Relaxed structures from a DFT study of Mo at the coincidence interface of Cu(111) with β-Si3N4(0001)

They can include metastable forms and reference structures, such as a clean host or a free molecule. Learned potentials proposed many of the starting structures, and made any amorphous part.

A periodic cell (Cu59MoN32Si24, net moment 1.3 μB), relaxed in r2SCAN with the first 23 atoms held:
116
Lattice="7.5849 0 0 -3.7924 6.5687 0 0 0 25.8632" pbc="T T T"
N 2.398 0.211 22.353
N 6.218 1.977 22.353
Si 0.215 2.674 22.405
N 0.006 4.386 22.438
N 2.779 4.402 22.353
Si -1.581 5.061 22.405
Si 1.384 5.423 22.405
Si 2.376 1.151 23.797
Si 5.415 1.488 23.797
N 1.024 2.183 23.835
N 3.799 2.197 23.798
Si 3.604 3.951 23.797
N -2.411 4.607 23.835
N 1.406 6.37 23.835
Cu 0.073 2.855 25.473
Cu -1.353 5.094 25.473
Cu 1.299 5.21 25.473
Cu 3.699 0.677 25.832
Cu 5.165 2.87 25.832
Cu 2.532 3.043 25.832
Cu 1.276 0.68 25.851
Cu 6.373 0.77 25.851
Cu 3.747 5.14 25.851
Cu 0.019 4.392 1.666
Cu 5.066 0.002 1.945
Cu 1.281 2.214 1.944
Cu -2.494 4.39 1.938
Cu 0.015 0.012 2
Cu -1.199 2.223 1.956
Cu 3.81 2.204 1.974
Cu 2.509 4.42 1.959
Cu -1.251 6.532 1.958
Cu 0.031 1.487 4.012
Cu 2.551 1.465 3.995
Cu 5.092 1.481 3.998
Cu -1.22 3.685 3.965
Cu 1.269 3.681 3.967
Cu 3.817 3.68 3.991
Cu 0.028 5.839 3.972
Cu -2.498 5.852 4.015
Cu 2.545 5.858 4.018
Cu 2.557 2.945 6.011
Cu 5.094 2.958 6.039
Cu 1.297 0.757 6.059
Cu 3.828 0.751 6.05
Cu 6.355 0.758 6.057
Cu 0.029 2.955 6.053
Cu -1.227 5.137 6.064
Cu 1.287 5.139 6.06
Cu 3.83 5.138 6.056
Cu 0.048 0.029 8.106
Cu 2.565 0.04 8.139
Cu 5.103 0.044 8.113
Cu -1.238 2.225 8.103
Cu 1.313 2.226 8.078
Cu 3.827 2.23 8.085
Cu -2.492 4.421 8.123
Cu 0.033 4.415 8.129
Cu 2.577 4.395 8.071
Cu 0.052 1.53 10.111
Cu 1.303 3.686 10.127
Cu 2.576 5.81 10.119
Cu 2.573 1.535 10.179
Cu 5.068 1.517 10.188
Cu -1.219 3.709 10.169
Cu 3.843 3.686 10.173
Cu -2.467 5.898 10.231
Cu 0.076 5.875 10.172
Cu 3.743 0.698 12.231
Mo 6.328 0.748 12.194
Cu 1.248 0.947 12.236
Cu 2.501 3.054 12.216
Cu 5.162 3.072 12.244
Cu 3.963 5.154 12.229
N 0.01 4.384 13.492
N 2.433 0.158 13.645
Si 0.27 2.66 13.619
N 2.719 4.434 13.65
Si -1.631 5.002 13.608
Si 1.351 5.524 13.607
N 6.189 2.062 13.709
N 3.758 2.211 15.012
Si 2.395 1.142 15.075
Si 5.334 1.528 15.132
N 1.001 2.168 15.122
Si 3.567 3.935 15.078
N -2.423 4.605 15.125
N 1.372 6.383 15.149
N -0.007 4.383 16.532
N 2.383 0.225 16.553
N 6.184 1.977 16.572
Si 0.186 2.67 16.564
N 2.78 4.403 16.558
Si -1.59 5.072 16.562
Si 1.377 5.415 16.573
Si 2.4 1.166 18.005
Si 5.369 1.51 18.023
N 0.997 2.178 18.015
N 3.786 2.197 17.999
Si 3.591 3.913 18.007
N -2.415 4.62 18.019
N 1.401 6.358 18.028
N 2.384 0.223 19.46
N 6.204 1.965 19.468
Si 0.2 2.672 19.475
N -0.001 4.385 19.476
N 2.787 4.401 19.464
Si -1.585 5.07 19.473
Si 1.384 5.414 19.48
Si 2.406 1.169 20.91
Si 5.378 1.506 20.916
N 1.008 2.185 20.925
N 3.795 2.196 20.934
Si 3.602 3.913 20.911
N -2.405 4.616 20.927
N 1.405 6.356 20.93

A periodic cell (Cu59MoN32Si24, net moment 1.3 μB), relaxed in r2SCAN with the first 23 atoms held:
116
Lattice="7.5849 0 0 -3.7924 6.5687 0 0 0 25.8632" pbc="T T T"
N 2.398 0.211 22.353
N 6.218 1.977 22.353
Si 0.215 2.674 22.405
N 0.006 4.386 22.438
N 2.779 4.402 22.353
Si -1.581 5.061 22.405
Si 1.384 5.423 22.405
Si 2.376 1.151 23.797
Si 5.415 1.488 23.797
N 1.024 2.183 23.835
N 3.799 2.197 23.798
Si 3.604 3.951 23.797
N -2.411 4.607 23.835
N 1.406 6.37 23.835
Cu 0.073 2.855 25.473
Cu -1.353 5.094 25.473
Cu 1.299 5.21 25.473
Cu 3.699 0.677 25.832
Cu 5.165 2.87 25.832
Cu 2.532 3.043 25.832
Cu 1.276 0.68 25.851
Cu 6.373 0.77 25.851
Cu 3.747 5.14 25.851
Cu -0.016 4.387 1.672
Cu 1.238 2.215 1.937
Cu 1.238 6.568 1.947
Cu 7.572 0.008 2.002
Cu -1.241 2.214 1.968
Cu 3.778 2.199 1.979
Cu 2.472 4.416 1.959
Cu 5.049 4.382 1.95
Cu -1.285 6.526 1.956
Cu -0.04 1.479 4.02
Cu 2.476 1.462 3.984
Cu 5.023 1.471 4.011
Cu -1.293 3.673 3.98
Cu 1.199 3.672 3.97
Cu 3.743 3.671 4.011
Cu -2.566 5.844 4.024
Cu -0.042 5.831 3.976
Cu 2.479 5.853 4.017
Cu 3.721 0.747 6.038
Cu 2.453 2.928 6.037
Cu 1.19 0.748 6.062
Cu 6.258 0.747 6.075
Cu -0.068 2.94 6.07
Cu 4.997 2.943 6.063
Cu -1.327 5.123 6.069
Cu 1.193 5.124 6.059
Cu 3.728 5.131 6.068
Cu 2.426 0.038 8.109
Cu 4.964 0.036 8.095
Cu 1.173 2.197 8.117
Cu 3.706 2.211 8.104
Cu 6.234 2.209 8.147
Cu -0.09 4.394 8.122
Cu 2.45 4.379 8.103
Cu 4.962 4.41 8.128
Cu 7.489 0.021 8.157
Cu -0.163 5.849 10.113
Cu 2.439 1.511 10.201
Cu 4.933 1.519 10.214
Cu 1.12 3.634 10.163
Cu -1.369 3.696 10.169
Cu 3.719 3.657 10.214
Cu -2.616 5.88 10.202
Cu -0.103 1.508 10.252
Mo 2.344 5.838 10.304
Cu 3.787 0.588 12.212
Cu 1.176 0.876 12.249
Cu 2.372 3.03 12.222
Cu 6.241 0.674 12.3
Cu 5.158 2.983 12.275
Cu 3.978 5.101 12.264
N 0.03 4.412 13.515
N 2.436 0.169 13.638
Si 0.307 2.69 13.64
Si -1.612 5.016 13.629
Si 1.408 5.494 13.606
N 6.272 2.075 13.686
N 2.737 4.379 13.663
N 3.821 2.193 14.998
Si 2.439 1.15 15.073
Si 5.42 1.536 15.089
N 1.056 2.187 15.135
Si 3.599 3.908 15.085
N -2.403 4.607 15.134
N 1.436 6.384 15.114
N 0.022 4.391 16.527
N 2.416 0.228 16.552
N 6.225 1.974 16.566
Si 0.222 2.676 16.567
N 2.805 4.395 16.555
Si -1.563 5.076 16.565
Si 1.41 5.419 16.553
Si 2.426 1.169 18.005
Si 5.396 1.512 18.009
N 1.024 2.183 18.022
N 3.812 2.199 17.995
Si 3.612 3.914 18.006
N -2.394 4.623 18.018
N 1.426 6.359 18.013
N 2.401 0.225 19.461
N 6.219 1.964 19.465
Si 0.214 2.673 19.475
N 0.013 4.387 19.474
N 2.801 4.403 19.46
Si -1.571 5.072 19.475
Si 1.398 5.417 19.47
Si 2.413 1.171 20.91
Si 5.386 1.506 20.91
N 1.015 2.186 20.929
N 3.802 2.198 20.933
Si 3.607 3.914 20.91
N -2.399 4.618 20.926
N 1.413 6.356 20.925

A periodic cell (Cu60MoN32Si24), relaxed in r2SCAN with the first 23 atoms held:
117
Lattice="7.5849 0 0 -3.7924 6.5687 0 0 0 25.8632" pbc="T T T"
N 2.398 0.211 22.353
N 6.218 1.977 22.353
Si 0.215 2.674 22.405
N 0.006 4.386 22.438
N 2.779 4.402 22.353
Si -1.581 5.061 22.405
Si 1.384 5.423 22.405
Si 2.376 1.151 23.797
Si 5.415 1.488 23.797
N 1.024 2.183 23.835
N 3.799 2.197 23.798
Si 3.604 3.951 23.797
N -2.411 4.607 23.835
N 1.406 6.37 23.835
Cu 0.073 2.855 25.473
Cu -1.353 5.094 25.473
Cu 1.299 5.21 25.473
Cu 3.699 0.677 25.832
Cu 5.165 2.87 25.832
Cu 2.532 3.043 25.832
Cu 1.276 0.68 25.851
Cu 6.373 0.77 25.851
Cu 3.747 5.14 25.851
Cu 0.006 4.386 1.663
Cu 1.265 2.209 1.935
Cu -2.509 4.384 1.935
Cu 1.261 6.564 1.935
Cu 0.006 0.007 1.998
Cu -1.212 2.216 1.958
Cu 3.798 2.197 1.968
Cu 2.494 4.416 1.956
Cu -1.264 6.526 1.957
Cu 0.008 1.476 4.011
Cu 2.525 1.46 3.986
Cu 5.069 1.469 3.986
Cu -1.246 3.674 3.958
Cu 1.245 3.666 3.956
Cu 3.79 3.668 3.984
Cu -2.523 5.84 4.011
Cu 0.006 5.826 3.958
Cu 2.521 5.85 4.01
Cu 1.266 0.739 6.048
Cu 3.799 0.734 6.022
Cu 6.322 0.743 6.049
Cu -0.002 2.939 6.045
Cu 2.52 2.928 6.021
Cu 5.059 2.938 6.021
Cu -1.256 5.118 6.045
Cu 1.258 5.112 6.045
Cu 3.79 5.119 6.047
Cu -0.004 0.012 8.096
Cu 2.537 0.024 8.093
Cu 5.066 0.011 8.084
Cu 1.255 2.193 8.084
Cu 3.79 2.2 8.069
Cu 6.301 2.207 8.093
Cu -2.537 4.402 8.083
Cu -0.004 4.392 8.11
Cu 2.528 4.374 8.093
Cu -0.074 1.492 10.137
Cu 2.527 1.51 10.143
Cu 5.018 1.458 10.147
Cu 1.232 3.64 10.132
Cu 3.817 3.641 10.143
Cu -1.277 3.697 10.131
Cu 0.027 5.842 10.13
Cu 2.542 5.782 10.138
Cu -2.484 5.905 10.135
Cu 6.146 0.539 12.121
Cu 1.175 0.992 12.119
Cu 4.055 5.07 12.12
Cu 3.703 0.64 12.192
Cu 5.191 2.906 12.192
Cu 2.483 3.058 12.191
Si 0.33 2.667 13.531
N 0.003 4.39 13.546
Si -1.653 4.966 13.53
Si 1.331 5.534 13.531
N 2.321 0.139 13.698
N 6.316 1.956 13.699
N 2.747 4.505 13.699
Mo 0.002 0.01 14.249
N 3.795 2.199 15.001
Si 2.456 1.124 15.096
Si 5.397 1.577 15.098
N 0.972 2.046 15.12
Si 3.534 3.897 15.097
N -2.51 4.721 15.12
N 1.547 6.4 15.121
N 0.004 4.388 16.481
N 2.455 0.221 16.575
N 6.179 2.026 16.576
Si 0.197 2.67 16.566
N 2.754 4.349 16.576
Si -1.582 5.08 16.565
Si 1.395 5.415 16.566
Si 2.416 1.17 18.026
Si 5.378 1.517 18.027
N 1.002 2.17 18.01
N 3.797 2.198 18
Si 3.596 3.908 18.026
N -2.415 4.633 18.01
N 1.426 6.36 18.011
N 0.005 4.387 19.446
N 2.392 0.224 19.465
N 6.209 1.967 19.466
Si 0.204 2.672 19.478
N 2.791 4.402 19.466
Si -1.58 5.072 19.477
Si 1.391 5.417 19.478
Si 2.409 1.17 20.923
Si 5.381 1.508 20.923
N 1.012 2.188 20.919
N 3.798 2.197 20.922
Si 3.603 3.913 20.923
N -2.402 4.615 20.919
N 1.406 6.357 20.919

A periodic cell (Cu59MoN32Si24, net moment 1 μB), relaxed in r2SCAN with the first 23 atoms held:
116
Lattice="7.5849 0 0 -3.7924 6.5687 0 0 0 25.8632" pbc="T T T"
N 2.398 0.211 22.353
N 6.218 1.977 22.353
Si 0.215 2.674 22.405
N 0.006 4.386 22.438
N 2.779 4.402 22.353
Si -1.581 5.061 22.405
Si 1.384 5.423 22.405
Si 2.376 1.151 23.797
Si 5.415 1.488 23.797
N 1.024 2.183 23.835
N 3.799 2.197 23.798
Si 3.604 3.951 23.797
N -2.411 4.607 23.835
N 1.406 6.37 23.835
Cu 0.073 2.855 25.473
Cu -1.353 5.094 25.473
Cu 1.299 5.21 25.473
Cu 3.699 0.677 25.832
Cu 5.165 2.87 25.832
Cu 2.532 3.043 25.832
Cu 1.276 0.68 25.851
Cu 6.373 0.77 25.851
Cu 3.747 5.14 25.851
Cu -0.005 4.39 1.667
Cu 5.04 0.002 1.948
Cu 1.252 2.215 1.94
Cu -2.528 4.387 1.942
Cu -0.005 0.011 2.005
Cu -1.227 2.215 1.959
Cu 3.787 2.201 1.976
Cu 2.482 4.419 1.961
Cu -1.275 6.53 1.96
Cu -1.27 3.679 3.947
Cu -0.019 1.486 4.02
Cu 2.501 1.469 3.996
Cu 5.047 1.48 4.008
Cu 1.223 3.679 3.97
Cu 3.764 3.678 4.006
Cu -2.549 5.85 4.022
Cu -0.017 5.837 3.976
Cu 2.498 5.86 4.026
Cu 3.762 0.745 6.038
Cu 2.483 2.949 6.042
Cu -0.05 2.958 6.042
Cu 5.031 2.956 6.041
Cu -1.298 5.12 6.041
Cu 1.219 0.754 6.058
Cu 6.288 0.756 6.086
Cu 1.228 5.132 6.074
Cu 3.755 5.139 6.084
Cu 2.464 0.011 8.075
Cu 5.015 0.036 8.133
Cu 1.183 2.228 8.073
Cu 3.76 2.224 8.075
Cu 6.268 2.219 8.142
Cu -0.055 4.413 8.116
Cu 2.492 4.415 8.146
Cu 5.004 4.419 8.124
Cu 7.532 0.032 8.171
Cu -0.051 5.869 10.143
Cu -0.085 1.523 10.245
Cu 5.009 1.487 10.215
Mo 2.466 1.553 10.171
Cu -1.31 3.712 10.171
Cu 1.171 3.732 10.154
Cu 3.791 3.706 10.216
Cu 2.465 5.849 10.254
Cu -2.554 5.874 10.253
Cu 2.415 3.032 12.237
Cu 3.755 0.646 12.254
Cu 6.212 0.619 12.255
Cu 1.173 0.872 12.291
Cu 5.123 2.982 12.264
Cu 3.926 5.12 12.267
N 0.02 4.403 13.494
Si 0.295 2.69 13.644
Si -1.631 4.989 13.619
Si 1.388 5.502 13.622
N 2.417 0.139 13.668
N 6.268 2.051 13.653
N 2.714 4.389 13.682
N 3.811 2.188 14.991
Si 2.431 1.14 15.083
Si 5.414 1.532 15.079
N 1.049 2.185 15.132
Si 3.584 3.906 15.089
N -2.41 4.587 15.133
N 1.418 6.384 15.131
N 0.016 4.388 16.525
N 2.403 0.222 16.559
N 6.218 1.972 16.557
Si 0.215 2.674 16.567
N 2.797 4.392 16.562
Si -1.572 5.069 16.564
Si 1.403 5.417 16.562
Si 2.419 1.166 18.009
Si 5.391 1.511 18.006
N 1.018 2.181 18.021
N 3.806 2.195 17.992
Si 3.607 3.911 18.01
N -2.398 4.618 18.02
N 1.422 6.358 18.018
N 2.396 0.223 19.462
N 6.215 1.964 19.462
Si 0.21 2.672 19.475
N 0.011 4.386 19.474
N 2.798 4.401 19.462
Si -1.574 5.07 19.475
Si 1.395 5.416 19.474
Si 2.411 1.17 20.912
Si 5.384 1.506 20.91
N 1.013 2.185 20.928
N 3.801 2.196 20.932
Si 3.606 3.913 20.912
N -2.4 4.616 20.926
N 1.412 6.356 20.926

A periodic cell (Cu59MoN32Si24, net moment 2.6 μB), relaxed in r2SCAN with the first 23 atoms held:
116
Lattice="7.5849 0 0 -3.7924 6.5687 0 0 0 25.8632" pbc="T T T"
N 2.398 0.211 22.353
N 6.218 1.977 22.353
Si 0.215 2.674 22.405
N 0.006 4.386 22.438
N 2.779 4.402 22.353
Si -1.581 5.061 22.405
Si 1.384 5.423 22.405
Si 2.376 1.151 23.797
Si 5.415 1.488 23.797
N 1.024 2.183 23.835
N 3.799 2.197 23.798
Si 3.604 3.951 23.797
N -2.411 4.607 23.835
N 1.406 6.37 23.835
Cu 0.073 2.855 25.473
Cu -1.353 5.094 25.473
Cu 1.299 5.21 25.473
Cu 3.699 0.677 25.832
Cu 5.165 2.87 25.832
Cu 2.532 3.043 25.832
Cu 1.276 0.68 25.851
Cu 6.373 0.77 25.851
Cu 3.747 5.14 25.851
Cu 0.02 4.366 1.668
Cu 1.283 2.187 1.947
Cu -2.497 4.363 1.943
Cu 1.274 6.544 1.94
Cu -1.201 2.195 1.958
Cu 3.809 2.175 1.977
Cu 2.512 4.393 1.966
Cu -1.251 6.504 1.954
Cu -3.776 6.558 2.003
Cu 0.032 1.438 4.022
Cu 2.55 1.417 4.004
Cu 5.093 1.431 4.002
Cu -1.22 3.629 3.963
Cu 1.273 3.627 3.972
Cu 3.816 3.627 4.002
Cu -2.499 5.804 4.013
Cu 0.03 5.785 3.963
Cu 2.546 5.811 4.019
Cu 3.83 0.673 6.043
Cu 2.553 2.877 6.043
Cu 5.096 2.881 6.048
Cu -1.226 5.055 6.035
Cu 1.29 0.681 6.069
Cu 6.357 0.683 6.07
Cu 0.031 2.879 6.063
Cu 1.295 5.061 6.056
Cu 3.826 5.07 6.061
Cu 1.299 2.121 8.108
Cu 3.829 2.125 8.085
Cu 6.355 2.117 8.133
Cu -2.488 4.33 8.099
Cu 0.046 4.319 8.103
Cu 2.578 4.328 8.113
Cu -1.23 6.495 8.09
Cu 1.316 6.509 8.118
Cu 3.825 6.507 8.156
Cu 2.567 1.348 10.13
Cu -1.199 3.592 10.125
Cu 1.317 3.575 10.147
Cu 0.056 5.742 10.127
Cu 0.032 1.414 10.243
Cu 5.07 1.386 10.192
Cu 3.867 3.572 10.151
Cu -2.465 5.764 10.196
Cu 2.553 5.74 10.254
Cu 3.841 0.534 12.196
Cu 6.281 0.564 12.235
Cu 1.197 0.669 12.232
Cu 5.247 2.912 12.209
Cu 4.009 5.029 12.217
Mo 2.54 2.854 12.29
N -0.018 4.401 13.532
N 6.296 2.003 13.643
Si 0.31 2.676 13.633
Si -1.64 5.043 13.62
Si 1.321 5.529 13.617
N 2.478 0.186 13.675
N 2.687 4.424 13.663
N 3.798 2.235 14.946
Si 2.427 1.166 15.098
Si 5.411 1.548 15.059
Si 3.573 3.954 15.092
N -2.433 4.641 15.126
N 1.392 6.403 15.132
N 1.036 2.185 15.155
N 0 4.4 16.53
N 2.413 0.241 16.565
N 6.194 1.994 16.55
Si 0.199 2.684 16.572
N 2.781 4.417 16.56
Si -1.58 5.091 16.564
Si 1.38 5.438 16.564
Si 2.409 1.182 18.014
Si 5.377 1.526 18.003
N 1.002 2.189 18.025
N 3.793 2.214 17.982
Si 3.596 3.93 18.008
N -2.411 4.638 18.015
N 1.41 6.374 18.021
N 2.392 0.233 19.462
N 6.204 1.976 19.46
Si 0.2 2.681 19.479
N 0.003 4.395 19.473
N 2.79 4.412 19.462
Si -1.58 5.08 19.474
Si 1.387 5.427 19.475
Si 2.408 1.174 20.914
Si 5.38 1.512 20.912
N 1.008 2.189 20.926
N 3.796 2.202 20.929
Si 3.603 3.919 20.911
N -2.404 4.622 20.924
N 1.408 6.362 20.928

A periodic cell (Cu59MoN32Si24, net moment 2.5 μB), relaxed in r2SCAN with the first 23 atoms held:
116
Lattice="7.5849 0 0 -3.7924 6.5687 0 0 0 25.8632" pbc="T T T"
N 2.398 0.211 22.353
N 6.218 1.977 22.353
Si 0.215 2.674 22.405
N 0.006 4.386 22.438
N 2.779 4.402 22.353
Si -1.581 5.061 22.405
Si 1.384 5.423 22.405
Si 2.376 1.151 23.797
Si 5.415 1.488 23.797
N 1.024 2.183 23.835
N 3.799 2.197 23.798
Si 3.604 3.951 23.797
N -2.411 4.607 23.835
N 1.406 6.37 23.835
Cu 0.073 2.855 25.473
Cu -1.353 5.094 25.473
Cu 1.299 5.21 25.473
Cu 3.699 0.677 25.832
Cu 5.165 2.87 25.832
Cu 2.532 3.043 25.832
Cu 1.276 0.68 25.851
Cu 6.373 0.77 25.851
Cu 3.747 5.14 25.851
Cu -0.031 4.395 1.672
Cu 1.226 2.22 1.948
Cu 5.016 0.008 1.953
Cu 7.558 0.015 2.01
Cu -1.256 2.222 1.978
Cu 3.759 2.207 1.984
Cu 2.455 4.426 1.961
Cu 5.039 4.39 1.957
Cu -1.298 6.54 1.975
Cu -0.065 1.495 4.036
Cu 2.453 1.485 4.023
Cu 4.993 1.488 4.018
Cu -1.316 3.69 3.994
Cu 1.173 3.689 3.982
Cu 3.712 3.688 4.015
Cu -0.065 5.848 3.995
Cu -2.594 5.861 4.043
Cu 2.449 5.87 4.028
Cu 1.149 0.78 6.097
Cu 3.689 0.765 6.07
Cu 6.212 0.767 6.079
Cu -0.1 2.964 6.094
Cu 2.406 2.968 6.087
Cu 4.95 2.967 6.056
Cu -1.362 5.146 6.087
Cu 1.157 5.144 6.097
Cu 3.671 5.151 6.088
Cu 2.373 0.068 8.125
Cu 4.926 0.051 8.141
Cu 3.655 2.245 8.122
Cu 6.173 2.228 8.118
Cu 4.888 4.441 8.107
Cu 7.42 0.044 8.151
Cu 1.121 2.26 8.208
Cu -0.119 4.415 8.163
Cu 2.361 4.412 8.232
Cu -1.467 3.738 10.083
Cu -0.179 5.897 10.112
Cu -0.184 1.516 10.21
Cu 4.9 1.514 10.206
Cu 2.408 1.58 10.207
Cu 3.622 3.69 10.234
Cu -2.684 5.929 10.187
Cu 2.314 5.83 10.287
Mo 0.851 3.695 11.161
Cu 3.808 0.571 12.203
Cu 6.256 0.618 12.244
Cu 1.218 0.931 12.213
Cu 5.305 3.011 12.198
Cu 3.967 5.13 12.236
Cu 2.847 2.836 12.474
N 0.086 4.367 13.309
N 2.461 0.133 13.635
Si 0.309 2.611 13.601
Si -1.617 4.994 13.557
Si 1.455 5.502 13.595
N 6.274 2.023 13.669
N 2.785 4.416 13.699
N 3.82 2.186 14.973
Si 2.449 1.12 15.062
Si 5.419 1.518 15.074
N 1.067 2.169 15.106
Si 3.64 3.912 15.097
N -2.343 4.568 15.105
N 1.42 6.365 15.111
N 2.424 0.213 16.546
N 6.231 1.954 16.548
Si 0.231 2.653 16.545
N 0.049 4.37 16.488
Si -1.535 5.059 16.548
Si 1.431 5.403 16.549
N 2.841 4.399 16.556
Si 2.434 1.159 17.999
Si 5.405 1.499 18
N 1.03 2.172 18.006
N 3.822 2.189 17.98
Si 3.634 3.907 18.01
N -2.368 4.607 18.005
N 1.433 6.346 18.004
N 2.406 0.22 19.456
N 6.226 1.955 19.455
Si 0.221 2.664 19.466
N 0.025 4.379 19.46
N 2.816 4.399 19.455
Si -1.558 5.065 19.471
Si 1.409 5.41 19.467
Si 2.416 1.167 20.91
Si 5.391 1.503 20.908
N 1.017 2.183 20.923
N 3.807 2.194 20.926
Si 3.613 3.912 20.914
N -2.392 4.614 20.92
N 1.418 6.352 20.919

A slab (Cu59MoN32Si24, net moment 0.9 μB), relaxed in r2SCAN with the first 23 atoms held:
116
Lattice="7.5849 0 0 -3.7924 6.5687 0 0 0 37.65" pbc="T T F"
N 2.398 0.211 15.464
N 6.218 1.977 15.464
Si 0.215 2.674 15.516
N 0.006 4.386 15.549
N 2.779 4.402 15.464
Si -1.581 5.061 15.516
Si 1.384 5.423 15.516
Si 2.376 1.151 16.909
Si 5.415 1.488 16.909
N 1.024 2.183 16.947
N 3.798 2.197 16.91
Si 3.604 3.951 16.909
N -2.411 4.607 16.947
N 1.406 6.37 16.947
Cu 0.073 2.856 18.585
Cu -1.353 5.094 18.585
Cu 1.298 5.21 18.585
Cu 3.698 0.677 18.944
Cu 5.165 2.87 18.944
Cu 2.532 3.043 18.944
Cu 1.276 0.68 18.962
Cu 6.373 0.77 18.962
Cu 3.747 5.14 18.962
N 0.006 4.386 6.497
N 2.367 0.26 6.713
N 6.191 1.925 6.712
N 2.837 4.405 6.712
Si -0.025 2.709 6.967
Si 1.473 5.197 6.967
Si -1.43 5.251 6.967
Si 2.404 1.184 8.116
Si 5.373 1.495 8.116
Si 3.619 3.911 8.116
N 3.799 2.197 8.157
N 1.031 2.269 8.218
N -2.34 4.557 8.218
N 1.327 6.332 8.218
N 2.35 0.248 9.641
N 6.21 1.916 9.641
N 0.006 4.386 9.645
N 2.835 4.426 9.641
Si 0.184 2.659 9.695
Si -1.579 5.095 9.695
Si 1.412 5.404 9.695
Si 2.412 1.17 11.101
Si 5.38 1.509 11.101
N 1.013 2.193 11.132
N 3.798 2.197 11.111
Si 3.603 3.911 11.101
N -2.397 4.61 11.132
N 1.402 6.355 11.132
N 2.387 0.226 12.563
N 6.211 1.96 12.563
Si 0.203 2.672 12.588
N 0.006 4.386 12.589
N 2.797 4.404 12.563
Si -1.577 5.072 12.588
Si 1.392 5.414 12.588
Si 2.409 1.169 14.017
Si 5.383 1.508 14.017
N 1.011 2.185 14.038
N 3.798 2.197 14.043
Si 3.603 3.913 14.017
N -2.403 4.617 14.038
N 1.41 6.357 14.038
Cu 0.003 4.388 20.649
Cu 5.047 0 20.93
Cu -1.218 2.214 20.938
Cu 1.263 2.211 20.926
Cu -2.521 4.386 20.925
Cu 2.491 4.417 20.941
Cu -1.268 6.528 20.94
Cu 0.004 0.01 20.984
Cu 3.796 2.199 20.958
Cu -1.254 3.675 22.941
Cu -0.004 1.482 23.009
Cu 2.518 1.464 22.983
Cu 5.065 1.478 22.993
Cu 1.239 3.675 22.956
Cu 3.779 3.675 22.991
Cu -2.534 5.847 23.011
Cu -0.005 5.835 22.964
Cu 2.515 5.856 23.009
Cu 3.786 0.743 25.031
Cu 2.507 2.94 25.032
Cu -0.016 2.951 25.045
Cu 5.051 2.952 25.029
Cu -1.274 5.118 25.046
Cu 1.244 0.75 25.059
Cu 6.312 0.745 25.075
Cu 1.245 5.128 25.055
Cu 3.781 5.135 25.077
Cu 2.51 0.016 27.093
Cu 5.034 0.017 27.122
Cu -1.276 2.216 27.107
Cu 1.238 2.216 27.102
Cu 3.789 2.218 27.077
Cu -2.541 4.404 27.117
Cu -0.018 4.399 27.137
Cu 2.503 4.402 27.111
Cu -0.014 0.025 27.165
Cu 5.08 1.462 29.15
Cu -0.032 1.524 29.222
Cu -1.284 3.671 29.206
Cu 1.213 3.692 29.22
Cu 3.766 3.717 29.15
Cu -2.525 5.828 29.221
Cu -0.023 5.817 29.214
Cu 2.477 5.845 29.188
Mo 2.524 1.485 29.26
Cu 4.926 2.879 31.124
Cu 6.279 0.719 31.17
Cu 3.718 5.125 31.169
Cu 1.196 0.712 31.263
Cu 3.764 0.711 31.27
Cu 2.47 2.938 31.276
